Relaxed surfaces of Zr5Al3N (P63/mcm)

Miller indices refer to the conventional cell with roughly a = 8.2 Å, c = 5.7 Å. A slab's termination, or an adsorbate's site, needn't be the most stable one. Unless it was free, the lattice is the bulk crystal's, which may come from another functional.

A (11-22) slab (30 Al, 10 N and 50 Zr atoms), relaxed in r2SCAN with the first 24 atoms held:
90
Lattice="9.9778 0 0 0 14.2514 0 0 0 25.7328" pbc="T T F"
Zr 1.354 5.538 11.184
Zr 1.354 8.714 11.184
Al 6.245 7.126 11.251
Al 9.918 0 12.154
Zr 4.831 1.588 12.221
Zr 4.831 12.664 12.221
Al 9.209 4.254 12.641
Al 9.209 9.997 12.641
Zr 9.064 7.126 12.74
N 6.385 0 12.866
Zr 1.396 2.375 12.866
Zr 6.385 4.75 12.866
N 1.396 7.126 12.866
Zr 6.385 9.501 12.866
Zr 1.396 11.876 12.866
Zr 3.707 7.126 12.993
Al 3.562 4.254 13.092
Al 3.562 9.997 13.092
Zr 7.939 1.588 13.511
Zr 7.939 12.664 13.511
Al 2.853 0 13.578
Zr 1.439 5.538 14.549
Al 6.525 7.126 14.481
Zr 1.439 8.714 14.549
Al 6.714 0 7.633
Zr 1.727 1.602 7.902
Zr 1.727 12.649 7.902
Zr 8.167 2.336 8.015
Zr 3.132 4.6 8.038
Zr 3.132 9.651 8.038
Zr 8.167 11.915 8.015
N 3.142 0 8.223
Al 6.041 4.158 8.166
Al 6.041 10.093 8.166
Zr 6.074 7.126 8.299
Zr 0.241 7.126 8.441
Al 0.423 4.204 8.474
N 8.097 7.126 8.483
Al 0.423 10.047 8.474
Al 9.54 0 8.848
Zr 4.697 1.547 8.941
Zr 4.697 12.704 8.941
Al 3.15 7.126 9.392
Zr 8.209 5.465 9.978
Zr 8.209 8.786 9.978
Al 2.558 2.919 10.289
Al 2.558 11.332 10.289
Zr 2.423 0 10.543
Zr 9.668 2.333 10.513
Zr 4.639 4.906 10.494
Zr 4.639 9.345 10.494
Zr 9.668 11.919 10.513
N 4.729 0 10.56
Al 6.836 2.909 10.601
N 9.789 7.126 10.562
Al 6.836 11.343 10.601
Zr 7.094 0 10.666
Zr 5.676 0 15.067
Al 5.934 2.909 15.132
Al 5.934 11.343 15.132
Zr 0.37 0 15.189
N 8.041 0 15.172
Zr 3.102 2.333 15.22
Zr 8.132 4.906 15.239
N 2.981 7.126 15.171
Zr 8.132 9.345 15.239
Zr 3.102 11.919 15.22
Al 0.235 2.919 15.444
Al 0.235 11.332 15.444
Zr 4.562 5.465 15.754
Zr 4.562 8.786 15.754
Al 9.62 7.126 16.341
Zr 8.073 1.547 16.792
Zr 8.073 12.704 16.792
Al 3.231 0 16.885
N 4.673 7.126 17.249
Al 2.37 4.204 17.258
Zr 2.551 7.126 17.292
Al 2.37 10.047 17.258
Zr 6.697 7.126 17.434
N 9.629 0 17.51
Al 6.73 4.158 17.567
Al 6.73 10.093 17.567
Zr 4.604 2.336 17.718
Zr 9.638 4.6 17.694
Zr 9.638 9.651 17.694
Zr 4.604 11.915 17.718
Zr 1.066 1.602 17.83
Zr 1.066 12.649 17.83
Al 6.057 0 18.1

A (10-10) slab (12 Al, 4 N and 20 Zr atoms), relaxed in r2SCAN with the first 12 atoms held:
36
Lattice="5.6441 0 0 0 8.228 0 0 0 27.8689" pbc="T T F"
Zr 4.233 3.197 11.959
Zr 1.411 5.031 11.959
Zr 0 0 12.747
Zr 2.822 0 12.747
Al 1.411 2.456 13.243
Al 4.233 5.772 13.243
Al 4.233 1.658 14.626
Al 1.411 6.57 14.626
Zr 0 4.114 15.122
Zr 2.822 4.114 15.122
Zr 1.411 0.917 15.909
Zr 4.233 7.311 15.909
Al 1.411 2.469 7.474
Al 4.233 5.76 7.474
Zr 0 0 7.996
Zr 2.822 0 7.996
Zr 4.233 3.188 8.807
Zr 1.411 5.04 8.807
Al 4.233 0.795 10.363
Zr 1.411 2.274 10.366
N 0 4.114 10.363
N 2.822 4.114 10.363
Zr 4.233 5.954 10.366
Al 1.411 7.433 10.363
N 0 0 17.506
N 2.822 0 17.506
Zr 4.233 1.84 17.503
Al 1.411 3.319 17.506
Al 4.233 4.909 17.506
Zr 1.411 6.388 17.503
Zr 1.411 0.926 19.062
Zr 4.233 7.302 19.062
Zr 0 4.114 19.873
Zr 2.822 4.114 19.873
Al 4.233 1.645 20.395
Al 1.411 6.583 20.395

A (21-31) slab (30 Al, 10 N and 50 Zr atoms), relaxed in r2SCAN with the first 29 atoms held:
90
Lattice="9.9778 0 0 2.9928 13.6443 0 0 0 26.7816" pbc="T T F"
Zr 3.15 1.705 11.25
Zr 6.585 0.744 11.584
Al 8.322 5.347 11.618
N 4.789 5.954 11.99
Al 11.234 6.561 12.361
Zr 2.993 11.163 12.395
Zr 6.428 10.202 12.729
Zr 8.182 2.729 12.8
Zr 3.235 4.574 13.007
Al 1.027 2.277 13.105
Zr 4.075 7.831 13.139
Al 7.413 13.215 13.069
N 6.385 7.938 13.205
Al 5.358 2.662 13.341
Zr 8.695 8.046 13.271
Al 11.743 13.6 13.305
Zr 9.536 11.302 13.403
Zr 4.589 13.148 13.61
Zr 6.343 5.675 13.68
Zr 9.778 4.713 14.015
Al 11.514 9.316 14.048
N 7.982 9.923 14.42
Zr 3.193 1.488 14.825
Al 4.449 10.53 14.792
Zr 6.627 0.527 15.16
Zr 11.374 6.698 15.23
Zr 6.428 8.544 15.437
Al 7.613 3.54 15.499
Al 4.22 6.246 15.536
Zr 6.634 3.033 7.596
Al 8.139 12.713 7.601
Zr 4.957 8.256 7.967
Zr 10.113 2.367 8.071
Al 11.084 5.25 8.123
N 0.076 0.075 8.267
Al 7.787 8.255 8.349
Zr 7.862 0.12 8.409
Al 5.342 5.494 8.382
Zr 9.841 10.446 8.444
Zr 2.334 0.192 8.529
Al 2.173 8.582 8.569
Zr 3.212 3.408 8.711
Zr 8.149 5.27 8.662
Zr 3.121 11.543 8.875
Zr 6.301 10.602 8.958
Al 5.093 1.297 9.122
N 1.597 2.022 9.6
Zr 9.867 7.128 9.921
Al 8.095 2.687 9.97
Zr 3.252 6.253 10.284
Zr 7.977 12.309 10.415
Al 4.178 9.241 10.517
Al 10.921 12.057 10.628
Zr 10.023 0.656 10.694
Zr 0.88 3.925 10.763
N 3.208 3.952 10.814
Al 8.417 9.507 10.766
Zr 5.556 4.082 10.857
Zr 6.314 7.319 10.931
Al 5.135 12.354 10.915
Zr 11.266 9.24 11.2
Zr 7.205 11.793 15.559
N 9.543 11.911 15.584
Zr 11.877 11.937 15.635
Zr 9.712 1.565 15.724
Al 1.861 3.827 15.689
Al 8.532 6.595 15.867
Zr 4.79 3.506 16.018
Zr 9.499 9.614 16.105
Zr 2.959 8.741 16.448
Al 4.683 13.179 16.455
N 8.139 0.153 16.799
Al 4.643 0.885 17.299
Zr 6.409 5.266 17.486
Zr 9.697 4.376 17.626
Zr 9.528 12.421 17.692
Zr 4.573 10.613 17.76
Zr 7.454 2.014 17.858
Al 10.703 7.533 17.903
Zr 2.946 5.452 18.024
Al 5.093 7.695 18.035
Al 7.377 10.303 17.999
N 9.639 2.057 18.074
Zr 1.867 2.171 18.072
Al 11.588 10.52 18.247
Zr 12.609 13.444 18.32
Zr 7.92 7.557 18.436
N 1.547 4.142 18.53
Al 4.831 3.076 18.839
Zr 6.151 12.757 18.846

A (21-32) slab (36 Al, 12 N and 60 Zr atoms), relaxed in r2SCAN with the first 40 atoms held:
108
Lattice="9.9778 0 0 3.5925 17.0221 0 0 0 26.0407" pbc="T T F"
Zr 8.581 7.079 10.747
Zr 10.378 15.59 10.747
Zr 10.178 1.829 11.397
Zr 11.974 10.34 11.397
Zr 3.635 2.841 11.506
Al 9.15 9.801 11.479
Al 11.834 13.212 11.45
Zr 3.835 15.284 11.718
Zr 5.903 5.021 11.94
Al 4.82 10.048 11.857
N 3.592 5.09 12.046
N 5.389 13.602 12.046
Al 2.365 0.133 12.235
Zr 1.282 5.16 12.152
Zr 6.943 11.919 12.374
Al 8.012 0.38 12.613
Zr 3.55 7.34 12.586
Al 8.921 13.991 12.642
Zr 6.985 8.352 12.696
Zr 8.781 16.863 12.696
Zr 8.581 3.102 13.345
Zr 10.378 11.613 13.345
Al 5.758 2.563 13.428
Al 8.441 5.974 13.398
Zr 3.835 12.625 13.455
Zr 10.42 8.045 13.666
Al 1.427 2.81 13.806
Zr 6.102 14.805 13.889
N 1.996 6.363 13.995
N 3.792 14.874 13.995
Zr 11.46 14.943 14.1
Al 2.565 9.916 14.184
Zr 3.55 4.681 14.323
Zr 0.158 0.101 14.535
Zr 3.592 1.113 14.644
Al 5.529 6.752 14.591
Zr 5.389 9.624 14.644
Al 8.212 10.163 14.562
Zr 6.985 4.374 15.293
Zr 8.781 12.886 15.293
Zr 5.041 7.73 7.546
Zr 7.282 16.356 7.544
Al 4.742 10.995 7.736
Al 2.099 7.413 7.846
Zr 6.587 0.426 7.946
Zr 7.219 12.57 8.015
N 6.702 2.633 8.12
Al 7.81 7.48 8.081
Zr 8.858 2.588 8.329
Al 9.285 14.603 8.293
Zr 4.469 2.653 8.426
N 8.551 11.025 8.388
Al 5.071 14.763 8.53
Zr 9.925 9.481 8.619
Zr 10.079 5.638 8.669
Zr 12.222 14.45 8.734
Zr 6.677 4.82 8.803
Al 12.137 11.614 8.861
Zr 1.754 0.414 9.367
Al 1.664 3.356 9.381
Zr 3.655 9.11 9.444
Al 8.85 0.107 9.604
Zr 6.928 10.039 9.612
Zr 3.595 5.543 9.821
Al 4.546 0.319 9.993
N 5.177 3.834 10.104
Zr 9.359 12.284 10.081
Al 5.777 7.36 10.233
N 7.021 12.352 10.163
Zr 4.68 12.442 10.266
Al 11.402 7.554 10.538
Zr 6.713 2.141 10.574
Al 8.69 4.237 10.719
Zr 6.973 14.605 10.662
Al 8.673 15.727 15.322
Zr 10.39 5.359 15.379
Zr 7.057 0.802 15.467
Al 5.961 12.411 15.502
Zr 2.705 7.523 15.774
Al 11.585 12.604 15.807
N 10.342 7.613 15.878
N 12.185 16.131 15.937
Al 9.224 2.623 16.047
Zr 8.004 7.681 15.96
Zr 3.79 14.422 16.219
Al 4.92 2.836 16.436
Zr 10.435 9.926 16.429
Zr 3.73 10.854 16.597
Zr 2.038 2.528 16.673
Al 5.721 16.608 16.66
Al 5.226 8.351 17.18
Zr 10.686 15.144 17.238
Zr 5.141 5.515 17.307
Zr 7.438 10.483 17.421
Zr 7.284 14.327 17.371
Al 2.314 5.202 17.511
Zr 9.301 0.29 17.615
Zr 4.912 0.355 17.711
Al 8.078 5.361 17.748
N 8.811 8.939 17.653
N 7.068 0.31 17.921
Zr 10.144 7.395 18.026
Al 9.553 12.484 17.959
Zr 7.184 2.517 18.094
Al 5.286 12.551 18.194
Al 2.643 8.97 18.305
Zr 10.081 3.608 18.497
Zr 12.321 12.234 18.494

A (11-21) slab (24 Al, 8 N and 40 Zr atoms), relaxed in r2SCAN with the first 26 atoms held:
72
Lattice="9.9778 0 0 -0.1999 9.9758 0 0 0 27.3768" pbc="T T F"
Zr 9.536 9.729 11.927
Al 7.613 1.689 12.069
Al 1.536 7.645 12.069
Al 1.965 2.005 12.391
Zr 4.789 1.493 12.577
Zr 1.396 4.818 12.577
N 7.982 8.143 12.577
Al 4.22 4.305 12.763
Al 8.551 4.621 13.086
Al 4.449 8.642 13.086
Zr 6.428 6.558 13.228
Zr 9.536 7.46 14.149
Zr 7.268 9.683 14.149
Zr 6.385 3.121 14.239
Zr 2.993 6.447 14.239
N 9.578 9.772 14.239
Zr 9.82 2.107 14.33
Zr 1.91 9.86 14.33
Zr 2.951 3.01 15.251
Al 4.929 0.926 15.393
Al 0.827 4.947 15.393
Al 5.158 5.262 15.716
N 1.396 1.425 15.902
Zr 7.982 4.75 15.902
Zr 4.589 8.075 15.902
Al 7.413 7.563 16.088
N 3.276 3.342 7.558
Zr 9.79 6.372 7.675
Zr 6.175 9.916 7.675
Zr 3.379 1.157 7.794
Zr 1.089 3.401 7.794
Zr 5.51 3.401 7.882
Zr 3.29 5.577 7.882
Al 8.231 4.281 8.571
Al 4.115 8.315 8.571
Zr 6.363 6.492 8.758
Al 8.424 8.594 8.88
Zr 8.219 1.424 9.225
Zr 1.259 8.246 9.225
N 4.787 4.884 9.297
Al 1.145 1.168 9.478
Al 5.436 1.443 9.842
Al 1.334 5.464 9.842
Zr 3.264 3.33 10.081
Zr 9.741 3.234 10.827
Zr 3.038 9.803 10.827
Zr 6.374 4.19 10.889
Zr 4.061 6.456 10.889
N 6.375 6.504 10.925
Zr 8.73 6.607 11.003
Zr 6.431 8.861 11.003
Al 7.881 1.952 16.53
Al 1.793 7.919 16.53
Zr 9.612 9.806 16.534
Zr 2.909 0.725 17.427
Zr 0.666 2.923 17.427
N 2.975 3.035 17.499
Zr 5.342 3.043 17.59
Zr 2.935 5.402 17.59
Zr 9.571 6.466 17.609
Zr 6.273 9.699 17.609
Zr 5.969 6.089 18.442
Al 8.167 4.113 18.666
Al 3.948 8.248 18.666
N 4.566 4.659 18.97
Al 8.465 8.636 19.087
Al 0.743 0.758 19.319
Zr 7.958 1.42 19.387
Zr 1.26 7.985 19.387
Al 4.857 0.846 19.608
Zr 3.202 3.267 19.62
Al 0.748 4.873 19.608

A (10-11) slab (18 Al, 6 N and 30 Zr atoms), relaxed in r2SCAN with the first 20 atoms held:
54
Lattice="8.228 0 0 4.114 9.0902 0 0 0 27.7163" pbc="T T F"
Al 5.772 1.046 11.368
Zr 9.145 4.888 11.924
N 8.228 7.009 12.045
Zr 3.197 0.039 12.165
Al 6.57 3.882 12.721
Zr 8.228 1.533 12.782
Al 4.912 7.885 13.151
Zr 10.062 7.885 13.151
Zr 4.114 5.147 13.519
Al 2.456 2.798 13.58
Zr 7.311 6.64 14.137
N 8.228 8.761 14.257
Zr 5.031 1.792 14.377
Al 9.886 5.634 14.934
Zr 8.228 3.285 14.994
Zr 2.281 0.547 15.363
Al 7.43 0.547 15.363
Zr 4.114 6.899 15.731
Al 5.772 4.55 15.792
Zr 9.145 8.392 16.349
Zr 0.798 1.613 7.819
N 8.486 3.594 7.784
Zr 7.444 5.425 7.95
Zr 3.902 7.024 8.294
Al 6.509 0.514 8.549
Al 4.9 4.399 8.742
Zr 10.153 4.398 8.941
Al 6.522 8.209 8.861
Zr 3.914 1.542 8.994
Zr 7.279 3.125 9.842
N 8.243 5.27 9.885
Zr 9.182 7.405 10.016
Zr 4.242 8.832 10.505
Al 1.666 2.161 10.592
Al 3.363 6.132 10.927
Zr 6.385 6.149 10.962
Zr 4.123 3.343 11.289
N 4.125 1.437 16.462
Zr 3.161 3.546 16.466
Zr 8.199 5.108 17.211
Al 6.563 7.452 17.291
Zr 5.922 2.332 17.603
Al 8.992 2.299 17.566
Al 10.704 6.225 17.936
Zr 3.976 8.681 18.051
Zr 3.211 1.053 18.455
N 4.059 3.201 18.642
Zr 5.087 5.184 18.601
Al 5.783 0.18 19.47
Zr 2.236 3.857 19.485
Zr 8.455 6.85 19.491
Al 7.528 3.972 19.71
Al 5.897 7.847 19.934
Zr 8.495 1.355 20.16

A (22-41) slab (36 Al, 12 N and 60 Zr atoms), relaxed in r2SCAN with the first 40 atoms held:
108
Lattice="13.9687 0 0 6.6987 12.2577 0 0 0 26.2745" pbc="T T F"
Al 4.255 2.523 11.044
Zr 12.146 0.765 11.365
Zr 6.496 10.291 11.365
Zr 1.537 0.912 11.47
Al 13.99 3.351 11.635
Al 9.649 10.669 11.635
Zr 9.122 2.649 11.743
Zr 6.699 6.735 11.743
N 18.244 10.82 11.743
Al 15.8 6.032 11.852
Al 12.87 10.972 11.852
Zr 14.283 8.471 12.017
Zr 17.644 8.618 12.122
Zr 16.024 11.35 12.122
Al 11.566 6.86 12.443
Zr 11.403 4.001 12.71
Zr 8.979 8.087 12.71
N 20.525 12.173 12.71
Al 8.816 5.228 12.977
Zr 4.358 0.739 13.298
Zr 2.738 3.47 13.298
Zr 6.098 3.617 13.403
Al 7.512 1.116 13.568
Al 4.582 6.056 13.568
N 2.138 1.268 13.676
Zr 13.683 5.354 13.676
Zr 11.26 9.44 13.676
Al 10.732 1.419 13.784
Al 6.392 8.737 13.784
Zr 18.844 11.176 13.949
Zr 13.886 1.797 14.054
Zr 8.236 11.323 14.054
Al 16.127 9.565 14.376
N 4.418 2.62 14.642
Zr 15.964 6.706 14.642
Zr 13.54 10.792 14.642
Al 13.377 7.934 14.909
Zr 8.919 3.444 15.231
Zr 7.299 6.175 15.231
Zr 10.66 6.322 15.336
Zr 11.471 4.976 7.698
Al 14.464 5.324 7.67
Zr 9.868 7.679 7.698
Al 11.608 10.139 7.67
N 9.249 5.485 7.816
Zr 13.11 7.775 7.809
Zr 11.397 1.371 7.942
Zr 6.669 9.343 7.942
Al 7.08 0.827 8.065
Al 4.121 5.816 8.065
Zr 5.357 3.177 8.447
Zr 8.781 3.376 8.364
Zr 7.173 6.086 8.364
Al 2.802 1.662 8.685
Zr 13.884 2.595 8.802
Zr 8.935 10.939 8.802
N 11.446 6.789 8.933
Al 20.222 11.993 9.003
Zr 15.94 7.56 9.5
Zr 14.278 10.363 9.5
Al 9.332 0.602 9.606
Al 5.004 7.9 9.606
Zr 17.71 10.503 9.65
Zr 16.107 4.179 9.71
Zr 11.391 12.13 9.71
N 13.711 8.132 9.829
Al 11.34 3.354 9.951
Al 8.381 8.343 9.951
Zr 9.78 5.8 10.224
Zr 13.132 5.903 10.275
Zr 11.477 8.693 10.275
Al 7.14 4.235 10.479
N 15.97 9.472 10.741
Zr 6.821 1.343 10.84
Zr 4.449 5.342 10.84
Al 12.07 3.783 15.541
Al 9.108 8.778 15.541
N 6.688 3.966 15.573
Zr 18.338 8.042 15.575
Zr 15.851 12.236 15.575
Al 15.262 4.12 15.739
Al 10.934 11.417 15.739
Zr 2.697 1.599 15.88
Zr 6.066 1.745 15.976
Zr 4.44 4.486 15.976
Al 20.655 12.25 16.277
N 8.906 5.282 16.561
Zr 11.372 1.225 16.663
Zr 6.528 9.391 16.663
Al 17.8 10.557 16.713
Zr 15.117 8.966 17.072
Zr 13.314 6.064 17.22
Zr 11.706 8.775 17.22
Al 16.797 6.542 17.438
Al 13.796 11.603 17.438
Zr 13.856 2.521 17.616
Zr 8.857 10.949 17.616
Al 8.692 1.857 17.719
Zr 7.177 4.257 17.675
N 11.062 6.561 17.651
Al 5.797 6.737 17.719
Zr 10.474 4.407 17.776
Zr 8.89 7.077 17.776
N 13.522 8.02 17.786
Al 4.441 2.634 18.18
Zr 15.946 4.107 18.437
Zr 11.251 12.023 18.437
Al 2.205 1.308 18.922
